Relaxed point defects in KSb5S8 (Pc)

Each is one defect in a periodic cell, named by the atoms that it adds and removes. Nearby atoms may have rearranged, and its site needn't be the most stable one. Unless it was free, the lattice is the bulk crystal's, which may come from another functional.

One S vacancy (K8S63Sb40, charge +2), loosely relaxed in r2SCAN+rVV10:
111
Lattice="-8 0 9.0444 -8.3643 0 -9.1384 0 -19.4372 0" pbc="T T T"
K -8.338 -18.417 -9.095
S -8.027 -2.133 -8.698
S -7.953 -8.923 -8.553
S -9.847 -16.319 -7.16
S -8.126 -5.375 -6.96
Sb -9.747 -2.53 -6.985
Sb -8.331 -14.365 -6.763
S -6.555 -11.562 -6.66
S -6.38 -18.735 -6.548
K -9.77 -10.863 -6.528
S -10.693 -7.927 -5.653
S -8.571 -1.616 -4.956
Sb -8.13 -18.576 -4.851
S -7.008 -15.574 -4.854
K -12.303 -0.981 -4.6
S -5.343 -6.252 -4.485
Sb -6.766 -4.136 -4.548
S -12.122 -17.246 -4.296
Sb -5.118 -12.548 -4.31
S -3.899 -17.264 -4.167
Sb -10.792 -15.047 -4.13
S -3.773 -10.45 -4.025
S -7.833 -9.405 -3.944
Sb -9.073 -7.147 -3.922
S -10.532 -4.405 -3.847
S -9.098 -12.649 -3.56
S -6.712 -19.116 -2.874
S -13.737 -3.099 -2.663
S -12.415 -14.078 -2.615
S -5.56 -3.054 -2.589
Sb -13.805 -16.865 -2.5
Sb -5.583 -16.933 -2.408
S -4.007 -14.019 -2.45
Sb -12.262 -5.068 -2.275
Sb -4.069 -5.02 -2.221
Sb -8.835 -10.577 -2.064
K -13.904 -8.529 -2.062
S -10.465 -7.861 -2.054
S -2.295 -7.845 -2.061
S -10.325 -0.676 -2.066
S -9.549 -16.186 -1.98
K -5.425 -8.459 -1.986
S -2.175 -0.674 -1.979
Sb -7.873 -14.034 -1.864
Sb -9.122 -2.916 -1.893
S -6.564 -11.687 -1.469
S -7.7 -5.637 -1.372
S -14.779 -11.592 -1.344
S -12.551 -17.8 -0.51
S -4.418 -17.854 -0.392
S -10.912 -3.737 -0.37
Sb -12.049 -0.952 -0.374
S -2.729 -3.784 -0.292
Sb -3.912 -0.925 -0.279
Sb -11.088 -15.445 -0.189
K -8.195 -18.456 -0.087
S -9.488 -13.257 -0.069
Sb -2.701 -15.256 0.015
S -1.32 -13.114 0.086
Sb -9.223 -6.811 0.139
S -7.791 -8.915 0.347
Sb -0.908 -6.818 0.347
S -12.279 -9.833 0.438
S -7.798 -2.176 0.37
Sb -13.192 -12.191 0.454
Sb -14.498 -4.387 0.53
S -6.627 -15.225 0.64
Sb -5.145 -12.301 0.619
Sb -6.313 -4.406 0.589
S -14.651 -15.048 0.688
S -4.19 -9.998 0.737
S -12.928 -6.622 0.904
S -4.73 -6.746 0.972
S -10.688 -0.41 1.631
S -9.838 -16.458 1.732
S -2.523 -0.34 1.701
Sb -8.45 -14.379 2.049
Sb -13.945 -8.836 1.987
Sb -5.901 -8.694 1.987
S -7.929 -5.407 2.107
Sb -9.551 -2.597 2.068
S -6.758 -11.842 2.352
K -9.836 -10.812 2.425
S -6.306 -18.653 2.528
Sb -5.147 -16.446 2.475
Sb -13.254 -16.482 2.694
S -13.401 -3.2 2.728
Sb -11.659 -5.584 2.827
S -5.152 -3.292 2.778
S -3.694 -13.58 3.033
Sb -3.426 -5.704 2.961
S -11.676 -13.703 3.123
S -10.488 -7.776 3.229
S -6.724 -15.383 4.14
S -8.374 -1.643 4.119
Sb -8.003 -18.633 4.299
Sb -5.579 -13.071 4.484
Sb -6.598 -4.187 4.517
K -12.122 -0.972 4.506
S -5.182 -6.317 4.631
S -8.057 -9.587 4.99
Sb -10.352 -14.987 5.077
Sb -8.929 -7.206 5.056
S -10.341 -4.349 5.275
S -8.772 -12.806 5.448
S -6.494 -19.116 6.205
Sb -9.762 -10.547 6.51
Sb -8.978 -2.909 7.23
S -9.31 -16.183 7.299
Sb -7.571 -13.805 7.484
S -7.476 -5.684 7.764

One S vacancy (K8S63Sb40, charge -2), loosely relaxed in r2SCAN+rVV10:
111
Lattice="-8 0 9.0444 -8.3643 0 -9.1384 0 -19.4372 0" pbc="T T T"
S -8.073 -9.085 -8.715
S -8.068 -2.196 -8.722
S -9.725 -16.408 -7.268
S -8.212 -5.501 -7.023
Sb -9.738 -2.528 -6.941
Sb -8.481 -14.271 -6.791
S -6.647 -11.706 -6.73
S -6.263 -18.818 -6.516
K -10.018 -10.815 -6.498
S -10.788 -7.796 -5.855
S -8.546 -1.603 -4.963
Sb -8.029 -18.464 -4.877
S -6.861 -15.805 -4.827
K -12.369 -0.954 -4.58
S -5.431 -6.305 -4.51
Sb -6.859 -4.154 -4.542
Sb -5.158 -12.663 -4.353
S -11.95 -17.233 -4.271
S -3.893 -10.506 -4.228
Sb -10.43 -15.089 -4.103
S -8.344 -9.532 -4.014
Sb -9.243 -7.174 -4.018
S -12.071 -10.58 -3.891
S -10.653 -4.288 -3.848
S -9.015 -12.708 -3.547
S -6.69 -19.063 -2.853
S -13.846 -3.043 -2.654
Sb -13.808 -16.567 -2.582
S -5.656 -3.092 -2.62
Sb -5.5 -16.905 -2.452
S -12.194 -14.18 -2.498
Sb -10.012 -10.567 -2.477
S -3.833 -13.892 -2.412
Sb -12.329 -5.023 -2.258
Sb -4.116 -5.109 -2.241
K -5.718 -8.616 -2.122
K -13.957 -8.531 -2.148
S -10.679 -7.76 -2.143
S -2.526 -7.724 -2.115
S -2.184 -0.729 -1.959
S -10.377 -0.646 -2.049
Sb -9.256 -2.909 -1.909
S -9.41 -16.249 -1.846
Sb -7.668 -13.823 -1.718
Sb -15.205 -13.545 -1.356
S -7.716 -5.725 -1.37
S -6.505 -11.649 -1.277
S -12.613 -17.73 -0.474
S -4.324 -17.853 -0.421
S -10.958 -3.823 -0.371
S -2.756 -3.91 -0.312
Sb -12.131 -0.731 -0.343
Sb -3.916 -0.874 -0.244
K -16.223 -18.432 -0.112
Sb -10.872 -15.421 -0.084
K -8.069 -18.445 -0.024
Sb -2.565 -15.198 0.009
S -9.402 -13.225 0.01
Sb -1.018 -6.925 0.249
S -12.434 -9.96 0.302
Sb -9.18 -6.834 0.269
Sb -13.178 -12.459 0.441
S -7.834 -8.955 0.436
S -7.899 -2.153 0.354
S -1.325 -13.081 0.461
Sb -14.561 -4.517 0.508
Sb -6.386 -4.423 0.516
S -14.651 -14.977 0.607
Sb -4.994 -12.261 0.594
S -4.142 -9.86 0.554
S -6.39 -15.051 0.674
S -13.013 -6.712 0.871
S -4.847 -6.664 0.94
S -10.699 -0.289 1.649
S -2.491 -0.337 1.726
S -9.577 -16.406 1.859
Sb -14.081 -9.046 1.856
Sb -5.889 -8.903 2.008
S -8.019 -5.391 2.074
Sb -9.597 -2.493 2.1
Sb -8.162 -14.36 2.154
K -9.78 -10.893 2.354
S -6.124 -18.717 2.523
S -6.459 -11.621 2.453
Sb -4.892 -16.495 2.708
S -13.491 -3.271 2.696
Sb -11.762 -5.648 2.789
Sb -3.584 -5.596 2.847
S -5.303 -3.215 2.756
Sb -12.979 -16.616 2.863
S -11.69 -13.821 3.153
S -3.512 -13.727 3.24
S -10.536 -7.814 3.184
S -8.417 -1.547 4.107
Sb -7.878 -18.482 4.223
S -6.641 -15.592 4.231
Sb -6.68 -4.111 4.543
K -12.132 -1.058 4.524
S -5.265 -6.245 4.588
S -11.718 -17.359 4.938
Sb -5.016 -12.742 4.897
S -8.172 -9.556 5.086
Sb -9.052 -7.194 5.084
Sb -10.065 -14.803 5.19
S -8.755 -12.653 5.169
S -10.461 -4.322 5.222
S -6.495 -18.936 6.186
Sb -9.922 -10.824 6.344
Sb -9.04 -2.976 7.237
S -9.045 -15.973 7.314
S -7.521 -5.799 7.705

One S vacancy (K8S63Sb40, charge -1, atomic moments summing to 0.5 μB), loosely relaxed in r2SCAN+rVV10:
111
Lattice="-8 0 9.0444 -8.3643 0 -9.1384 0 -19.4372 0" pbc="T T T"
S -8.045 -9.069 -8.736
S -8.063 -2.2 -8.726
S -9.739 -16.373 -7.211
S -8.21 -5.504 -7.027
Sb -9.748 -2.528 -6.958
Sb -8.382 -14.315 -6.745
S -6.634 -11.702 -6.67
K -9.971 -10.836 -6.566
S -6.26 -18.795 -6.496
S -10.772 -7.812 -5.876
S -8.561 -1.594 -4.963
Sb -8.039 -18.504 -4.858
S -6.862 -15.712 -4.859
K -12.355 -0.975 -4.585
S -5.436 -6.308 -4.508
Sb -6.854 -4.16 -4.542
S -11.998 -17.252 -4.251
Sb -5.152 -12.647 -4.339
S -3.875 -10.498 -4.198
Sb -10.463 -15.044 -4.047
S -12.073 -10.529 -3.984
S -8.345 -9.57 -4.031
Sb -9.235 -7.208 -4.028
S -10.64 -4.326 -3.848
S -9.015 -12.734 -3.577
S -6.678 -19.064 -2.844
S -13.836 -3.065 -2.653
Sb -13.786 -16.737 -2.576
S -5.659 -3.094 -2.613
S -12.206 -14.114 -2.486
Sb -10.052 -10.548 -2.511
Sb -5.495 -16.894 -2.429
S -3.863 -13.93 -2.393
Sb -12.327 -5.042 -2.264
K -13.956 -8.522 -2.167
S -10.675 -7.812 -2.156
Sb -4.124 -5.102 -2.243
K -5.727 -8.611 -2.131
S -2.515 -7.735 -2.119
S -10.381 -0.673 -2.044
S -2.171 -0.715 -1.968
Sb -9.25 -2.934 -1.896
S -9.431 -16.219 -1.842
Sb -7.677 -13.808 -1.724
S -7.722 -5.728 -1.367
S -6.526 -11.631 -1.282
S -12.614 -17.767 -0.492
S -4.306 -17.817 -0.418
S -10.968 -3.832 -0.366
S -2.771 -3.879 -0.315
Sb -3.912 -0.866 -0.269
Sb -12.133 -0.785 -0.343
K -16.215 -18.431 -0.062
Sb -10.866 -15.35 -0.072
K -8.109 -18.444 -0.039
Sb -2.539 -15.191 0.005
S -9.394 -13.203 0.017
Sb -1.02 -6.925 0.242
S -1.17 -13.079 0.304
S -12.441 -9.953 0.308
Sb -9.168 -6.846 0.282
S -7.901 -2.164 0.356
Sb -13.233 -12.406 0.471
S -4.13 -9.859 0.533
S -7.82 -8.958 0.452
Sb -14.578 -4.495 0.502
Sb -6.392 -4.425 0.523
S -14.62 -15.013 0.633
Sb -4.988 -12.247 0.567
S -6.398 -15.067 0.693
S -13.002 -6.716 0.861
S -4.833 -6.668 0.932
S -10.71 -0.3 1.645
S -2.495 -0.336 1.711
Sb -14.065 -8.949 1.842
S -9.593 -16.386 1.863
Sb -5.858 -8.874 2.001
S -8.022 -5.403 2.081
Sb -9.604 -2.502 2.1
Sb -8.154 -14.363 2.202
S -6.442 -11.627 2.441
K -9.756 -10.898 2.385
S -6.159 -18.722 2.505
Sb -4.965 -16.486 2.672
S -13.493 -3.27 2.698
Sb -11.759 -5.649 2.8
Sb -3.568 -5.607 2.849
S -5.304 -3.229 2.756
Sb -12.975 -16.598 2.871
S -11.658 -13.784 3.165
S -3.502 -13.711 3.213
S -10.542 -7.817 3.186
S -8.422 -1.557 4.103
Sb -7.914 -18.49 4.199
S -6.695 -15.613 4.208
Sb -6.676 -4.131 4.542
K -12.13 -1.054 4.527
S -5.259 -6.261 4.582
Sb -5.006 -12.677 4.828
S -11.727 -17.332 4.939
S -8.161 -9.558 5.079
Sb -9.046 -7.197 5.077
Sb -10.076 -14.785 5.209
S -10.459 -4.324 5.222
S -8.717 -12.662 5.312
S -6.524 -19.001 6.177
Sb -9.915 -10.761 6.387
Sb -9.047 -2.976 7.22
S -9.066 -16.039 7.32
S -7.535 -5.777 7.701
Sb -6.964 -13.569 7.853

One K vacancy (K7S64Sb40, charge -1), relaxed in r2SCAN+rVV10:
111
Lattice="-8 0 9.0444 -8.3643 0 -9.1384 0 -19.4372 0" pbc="T T T"
K -8.343 -18.441 -9.091
S -7.978 -8.986 -8.71
S -8.065 -2.16 -8.717
S -9.758 -16.292 -7.172
S -8.178 -5.428 -7.002
Sb -9.771 -2.522 -6.985
Sb -8.285 -14.252 -6.804
S -6.597 -11.626 -6.703
S -6.39 -18.724 -6.553
S -10.705 -7.842 -5.936
S -8.605 -1.572 -4.967
Sb -8.125 -18.519 -4.85
S -6.931 -15.574 -4.869
K -12.338 -0.999 -4.572
S -5.395 -6.278 -4.501
Sb -6.822 -4.162 -4.544
K -4.152 -0.989 -4.535
Sb -5.139 -12.599 -4.263
S -12.055 -17.294 -4.183
S -3.873 -17.273 -4.153
S -11.967 -10.509 -4.186
S -3.796 -10.488 -4.068
S -8.273 -9.59 -4.107
Sb -9.17 -7.251 -4.079
Sb -10.538 -15.027 -4.044
S -10.587 -4.312 -3.841
S -8.946 -12.801 -3.65
S -6.722 -19.085 -2.875
Sb -10.012 -10.58 -2.652
S -13.792 -3.093 -2.646
S -5.603 -3.088 -2.604
Sb -13.767 -16.905 -2.464
S -12.157 -14.034 -2.48
Sb -5.583 -16.892 -2.426
S -3.991 -14.036 -2.439
Sb -12.272 -5.071 -2.281
K -13.854 -8.596 -2.163
S -10.601 -7.832 -2.19
Sb -4.099 -5.068 -2.22
K -5.747 -8.572 -2.11
S -2.432 -7.837 -2.126
S -10.387 -0.684 -2.025
S -2.207 -0.694 -1.98
Sb -9.214 -2.933 -1.888
S -9.453 -16.219 -1.791
Sb -7.702 -13.829 -1.725
S -14.668 -11.657 -1.377
S -7.687 -5.702 -1.368
S -6.499 -11.651 -1.328
S -12.613 -17.848 -0.432
S -4.429 -17.849 -0.398
S -10.932 -3.833 -0.357
S -2.755 -3.837 -0.304
Sb -12.127 -0.893 -0.324
Sb -3.947 -0.889 -0.278
K -8.133 -18.442 -0.004
Sb -10.812 -15.282 -0.023
Sb -2.619 -15.244 0.039
S -9.374 -13.169 0.03
S -1.179 -13.135 0.089
Sb -0.954 -6.888 0.323
Sb -9.144 -6.837 0.256
S -7.881 -2.153 0.376
Sb -13.136 -12.233 0.485
Sb -4.935 -12.186 0.531
S -12.287 -9.849 0.479
S -4.116 -9.817 0.468
S -7.817 -8.949 0.454
Sb -14.544 -4.455 0.486
Sb -6.352 -4.419 0.558
S -6.379 -15.114 0.743
S -14.575 -15.042 0.695
S -12.992 -6.666 0.885
S -4.795 -6.645 0.93
S -10.721 -0.338 1.656
S -2.545 -0.334 1.707
S -9.596 -16.35 1.925
Sb -14.085 -8.932 1.934
Sb -5.824 -8.888 1.977
S -7.999 -5.407 2.087
Sb -9.585 -2.53 2.108
Sb -8.08 -14.383 2.297
S -6.401 -11.596 2.392
K -9.706 -10.874 2.434
S -6.2 -18.759 2.545
Sb -13.228 -16.464 2.639
Sb -5.015 -16.495 2.688
S -13.464 -3.236 2.72
Sb -11.723 -5.617 2.789
S -5.286 -3.222 2.77
Sb -3.498 -5.653 2.852
S -3.553 -13.818 3.211
S -11.67 -13.729 3.161
S -10.518 -7.797 3.193
S -8.434 -1.591 4.135
Sb -7.936 -18.534 4.239
S -6.756 -15.64 4.223
Sb -6.634 -4.161 4.547
S -5.201 -6.281 4.592
Sb -4.951 -12.602 4.836
S -8.102 -9.579 5.033
Sb -10.341 -15.019 5.076
Sb -8.992 -7.207 5.054
S -10.398 -4.356 5.256
S -8.79 -12.777 5.46
S -6.546 -19.092 6.232
Sb -9.832 -10.553 6.522
Sb -9.03 -2.944 7.216
S -9.277 -16.209 7.302
Sb -7.522 -13.833 7.378
S -7.52 -5.709 7.725

One Sb vacancy (K8S64Sb39, charge -3), relaxed in r2SCAN+rVV10:
111
Lattice="-8 0 9.0444 -8.3643 0 -9.1384 0 -19.4372 0" pbc="T T T"
S -8.067 -2.14 -8.73
S -8.032 -8.928 -8.601
S -9.786 -16.449 -7.225
S -8.17 -5.368 -6.999
Sb -9.761 -2.507 -6.983
Sb -8.471 -14.406 -6.728
S -6.387 -18.708 -6.59
S -6.66 -11.55 -6.62
K -10.001 -10.925 -6.614
S -10.729 -7.826 -5.866
S -8.592 -1.565 -4.991
Sb -8.138 -18.477 -4.894
S -6.989 -15.663 -4.882
S -5.389 -6.26 -4.502
Sb -6.812 -4.138 -4.532
S -3.879 -17.256 -4.204
S -11.911 -17.177 -4.174
Sb -5.177 -12.603 -4.193
S -3.801 -10.505 -4.063
S -8.204 -9.532 -4.125
Sb -9.166 -7.198 -4.035
S -11.851 -10.627 -3.9
S -10.572 -4.316 -3.862
S -9.082 -12.897 -3.635
S -6.731 -19.084 -2.925
S -13.761 -3.086 -2.662
Sb -13.693 -16.772 -2.581
Sb -9.741 -10.788 -2.584
S -5.575 -3.066 -2.615
Sb -5.591 -16.912 -2.456
S -3.968 -14.043 -2.439
Sb -12.238 -5.086 -2.288
S -12.472 -14.097 -2.168
K -13.824 -8.625 -2.151
Sb -4.076 -5.067 -2.22
K -5.702 -8.596 -2.063
S -2.433 -7.787 -2.102
S -10.571 -7.731 -2.131
S -10.384 -0.665 -2.04
S -2.216 -0.693 -1.998
S -9.297 -16.238 -1.872
Sb -9.218 -2.905 -1.875
Sb -7.771 -13.98 -1.804
S -6.488 -11.706 -1.403
S -7.642 -5.715 -1.38
S -14.909 -11.564 -1.214
S -12.587 -17.796 -0.455
S -4.468 -17.877 -0.428
S -10.907 -3.874 -0.37
Sb -10.799 -15.351 -0.254
S -2.716 -3.846 -0.327
Sb -3.95 -0.901 -0.284
Sb -12.122 -0.808 -0.324
K -16.252 -18.436 -0.147
K -8.054 -18.408 0.033
Sb -2.673 -15.336 -0.004
S -9.395 -13.208 -0.035
S -1.28 -13.218 0.088
Sb -9.172 -6.828 0.183
Sb -0.976 -6.808 0.342
S -7.876 -8.969 0.389
S -7.889 -2.132 0.357
Sb -13.259 -12.261 0.493
Sb -5.053 -12.305 0.521
S -12.347 -9.862 0.498
S -4.135 -9.868 0.534
Sb -14.513 -4.429 0.484
Sb -6.324 -4.456 0.564
S -14.667 -14.977 0.741
S -6.352 -14.978 0.706
S -12.995 -6.634 0.89
S -4.807 -6.625 0.925
S -10.702 -0.308 1.656
S -2.53 -0.323 1.674
S -9.588 -16.372 1.9
Sb -14.081 -8.962 2.011
Sb -5.938 -9.046 1.983
S -7.995 -5.392 2.082
Sb -9.565 -2.508 2.107
Sb -8.135 -14.406 2.206
S -6.537 -11.565 2.328
K -9.768 -10.91 2.39
S -6.087 -18.663 2.552
Sb -13.218 -16.442 2.601
S -13.448 -3.221 2.726
Sb -11.714 -5.609 2.779
Sb -3.544 -5.629 2.842
S -5.241 -3.227 2.78
Sb -4.746 -16.344 2.901
S -3.484 -13.803 3.193
S -11.73 -13.719 3.168
S -10.539 -7.803 3.204
S -8.396 -1.585 4.101
Sb -7.832 -18.496 4.197
S -6.691 -15.586 4.26
K -12.142 -0.962 4.48
K -4.026 -0.875 4.544
S -5.223 -6.279 4.587
Sb -6.632 -4.136 4.55
Sb -10.33 -15.007 5.039
Sb -4.758 -12.8 4.977
S -8.128 -9.568 5.029
Sb -9.009 -7.191 5.058
S -10.386 -4.336 5.25
S -8.795 -12.762 5.47
S -6.511 -19.063 6.201
Sb -9.821 -10.61 6.512
Sb -9.009 -2.914 7.191
S -9.301 -16.236 7.257
Sb -7.474 -13.811 7.425
S -7.494 -5.721 7.742

One Sb vacancy (K8S64Sb39, charge -2, atomic moments summing to 0.7 μB), loosely relaxed in r2SCAN+rVV10:
111
Lattice="-8 0 9.0444 -8.3643 0 -9.1384 0 -19.4372 0" pbc="T T T"
S -8.063 -2.143 -8.731
S -8.028 -8.925 -8.605
S -9.801 -16.434 -7.227
S -8.168 -5.374 -6.995
Sb -9.764 -2.515 -6.991
Sb -8.45 -14.406 -6.74
S -6.39 -18.708 -6.604
S -6.661 -11.543 -6.61
K -9.958 -10.909 -6.622
S -10.729 -7.838 -5.84
S -8.594 -1.57 -4.994
Sb -8.14 -18.494 -4.901
S -6.99 -15.641 -4.886
K -12.351 -0.904 -4.585
S -5.392 -6.26 -4.502
Sb -6.811 -4.134 -4.539
S -3.881 -17.252 -4.21
S -11.934 -17.187 -4.186
Sb -5.172 -12.587 -4.227
S -3.807 -10.487 -4.054
S -8.195 -9.531 -4.105
Sb -9.162 -7.193 -4.022
S -11.845 -10.609 -3.898
S -10.569 -4.33 -3.861
S -9.062 -12.867 -3.624
S -6.723 -19.09 -2.936
S -13.768 -3.075 -2.659
Sb -13.719 -16.811 -2.588
Sb -9.72 -10.752 -2.557
S -5.576 -3.061 -2.618
Sb -5.59 -16.916 -2.461
S -3.976 -14.032 -2.445
Sb -12.255 -5.069 -2.293
Sb -4.089 -5.061 -2.228
S -12.487 -14.121 -2.142
K -13.842 -8.607 -2.138
S -10.563 -7.755 -2.119
S -2.427 -7.8 -2.091
K -5.687 -8.581 -2.048
S -10.353 -0.654 -2.038
S -2.208 -0.697 -2.003
S -9.243 -16.245 -1.936
Sb -9.197 -2.905 -1.875
Sb -7.729 -13.94 -1.806
S -7.655 -5.715 -1.376
S -6.517 -11.686 -1.332
S -14.9 -11.565 -1.232
S -12.554 -17.758 -0.473
S -4.458 -17.875 -0.434
S -10.919 -3.833 -0.377
Sb -10.745 -15.372 -0.348
S -2.724 -3.84 -0.324
Sb -3.946 -0.907 -0.296
Sb -12.093 -0.793 -0.329
K -16.296 -18.445 -0.143
S -9.405 -13.218 -0.055
K -8.048 -18.415 0.018
Sb -2.683 -15.334 -0.014
S -1.298 -13.206 0.081
Sb -9.176 -6.836 0.188
Sb -0.978 -6.808 0.334
S -7.872 -8.976 0.4
S -7.867 -2.144 0.354
Sb -13.27 -12.238 0.51
S -12.348 -9.853 0.496
Sb -14.517 -4.424 0.493
Sb -5.081 -12.296 0.597
S -4.158 -9.886 0.589
Sb -6.325 -4.466 0.569
S -14.668 -14.988 0.719
S -6.389 -15.007 0.706
S -12.992 -6.637 0.894
S -4.82 -6.664 0.95
S -10.679 -0.31 1.653
S -2.535 -0.33 1.669
S -9.684 -16.347 1.823
Sb -5.957 -8.999 2.013
Sb -14.073 -8.921 1.999
S -7.996 -5.392 2.091
Sb -9.561 -2.526 2.091
Sb -8.155 -14.397 2.203
S -6.552 -11.58 2.421
K -9.782 -10.899 2.4
S -6.095 -18.701 2.552
Sb -13.231 -16.449 2.605
S -13.447 -3.216 2.721
Sb -11.709 -5.608 2.79
S -5.232 -3.235 2.772
Sb -4.813 -16.426 2.886
Sb -3.537 -5.644 2.856
S -3.44 -13.786 3.174
S -11.73 -13.697 3.152
S -10.535 -7.799 3.211
S -8.386 -1.602 4.095
Sb -7.85 -18.534 4.204
S -6.729 -15.6 4.238
Sb -6.623 -4.139 4.542
K -12.134 -0.963 4.473
S -5.224 -6.287 4.595
Sb -10.338 -14.992 5.046
Sb -4.631 -12.812 4.972
S -8.128 -9.568 5.032
Sb -9.006 -7.19 5.066
S -10.388 -4.345 5.25
S -8.79 -12.764 5.46
S -6.521 -19.086 6.207
Sb -9.824 -10.6 6.516
S -9.303 -16.225 7.242
Sb -9.005 -2.924 7.198
Sb -7.508 -13.803 7.431
S -7.501 -5.715 7.742

One interstitial S atom (K8S65Sb40, charge -2), loosely relaxed in r2SCAN+rVV10:
113
Lattice="-8 0 9.0444 -8.3643 0 -9.1384 0 -19.4372 0" pbc="T T T"
S -8.055 -9.014 -8.696
S -8.196 -2.154 -8.705
S -9.83 -16.329 -7.197
S -8.331 -5.503 -7.054
Sb -9.901 -2.499 -6.959
Sb -8.291 -14.382 -6.804
S -6.624 -11.639 -6.759
S -6.441 -18.752 -6.663
K -9.9 -10.897 -6.704
S -5.844 -3.359 -6.213
S -10.797 -7.811 -6.011
Sb -8.158 -18.49 -4.916
S -6.938 -15.606 -4.928
S -8.82 -1.504 -4.94
S -5.607 -6.433 -4.459
Sb -7.056 -4.367 -4.38
K -12.398 -0.976 -4.374
Sb -5.137 -12.605 -4.27
S -3.86 -17.334 -4.201
S -11.981 -10.484 -4.218
S -3.816 -10.48 -4.161
S -8.294 -9.582 -4.153
S -11.997 -17.185 -4.102
Sb -9.273 -7.213 -4.149
S -10.74 -4.635 -4.112
Sb -10.422 -14.914 -4.028
S -8.854 -12.746 -3.712
S -6.752 -19.087 -2.964
Sb -9.998 -10.605 -2.686
S -5.668 -3.179 -2.655
S -13.731 -3.278 -2.643
Sb -5.553 -16.924 -2.502
S -3.97 -14.055 -2.514
S -12.039 -13.861 -2.521
Sb -12.327 -5.373 -2.411
K -13.962 -8.597 -2.267
S -10.647 -7.909 -2.262
S -2.492 -7.87 -2.252
Sb -13.55 -16.682 -2.212
Sb -4.133 -5.104 -2.229
K -5.756 -8.591 -2.078
Sb -9.355 -3.008 -1.898
S -2.386 -0.726 -1.921
S -9.357 -16.053 -1.805
Sb -7.608 -13.807 -1.706
S -10.611 -0.885 -1.622
S -14.727 -11.637 -1.458
S -6.322 -11.618 -1.429
S -7.675 -5.846 -1.442
S -10.905 -4.428 -0.613
S -4.529 -17.877 -0.395
S -12.185 -17.499 -0.311
S -2.938 -3.849 -0.278
Sb -4.127 -0.942 -0.227
S -7.782 -2.193 -0.136
K -7.85 -18.202 -0.002
Sb -2.665 -15.26 -0.014
Sb -10.787 -15.163 -0.016
S -1.212 -13.162 0.026
S -9.206 -12.964 -0.023
K -0.224 -18.499 0.055
Sb -9.201 -6.9 0.219
Sb -1.073 -6.919 0.297
Sb -13.192 -12.203 0.397
S -3.991 -9.87 0.449
S -12.341 -9.837 0.387
Sb -6.42 -4.511 0.402
Sb -4.867 -12.239 0.456
S -7.798 -8.999 0.497
Sb -14.666 -4.501 0.482
Sb -11.722 -0.836 0.594
S -14.614 -15.157 0.655
S -6.33 -15.028 0.682
S -4.89 -6.738 0.776
S -13.099 -6.664 0.85
S -2.733 -0.357 1.752
S -9.529 -16.147 1.883
Sb -14.097 -8.902 1.884
Sb -5.746 -8.845 1.905
S -8.162 -5.312 1.943
S -9.919 -19.254 1.997
S -10.992 -2.835 1.979
Sb -7.995 -14.153 2.21
S -6.32 -11.654 2.33
Sb -8.715 -2.051 2.263
K -9.724 -10.824 2.369
Sb -13.256 -16.503 2.497
S -5.359 -3.168 2.748
Sb -3.634 -5.582 2.8
S -6.26 -18.744 2.884
Sb -5.009 -16.506 2.875
Sb -11.941 -5.578 2.891
S -11.695 -13.733 3.111
S -10.595 -7.748 3.085
S -3.455 -13.738 3.153
S -6.704 -15.412 4.245
S -5.457 -6.35 4.335
K -12.146 -1.099 4.437
Sb -6.681 -4.111 4.557
Sb -4.954 -12.595 4.73
Sb -7.832 -18.495 4.78
Sb -10.364 -15.064 4.944
S -8.136 -9.559 4.929
Sb -9.058 -7.178 4.935
S -8.183 -1.465 4.936
S -10.465 -4.399 5.208
S -8.818 -12.789 5.384
Sb -9.865 -10.492 6.438
S -6.247 -18.903 6.658
S -9.292 -16.199 7.267
Sb -7.578 -13.821 7.278
Sb -9.144 -2.912 7.257
S -7.615 -5.775 7.715
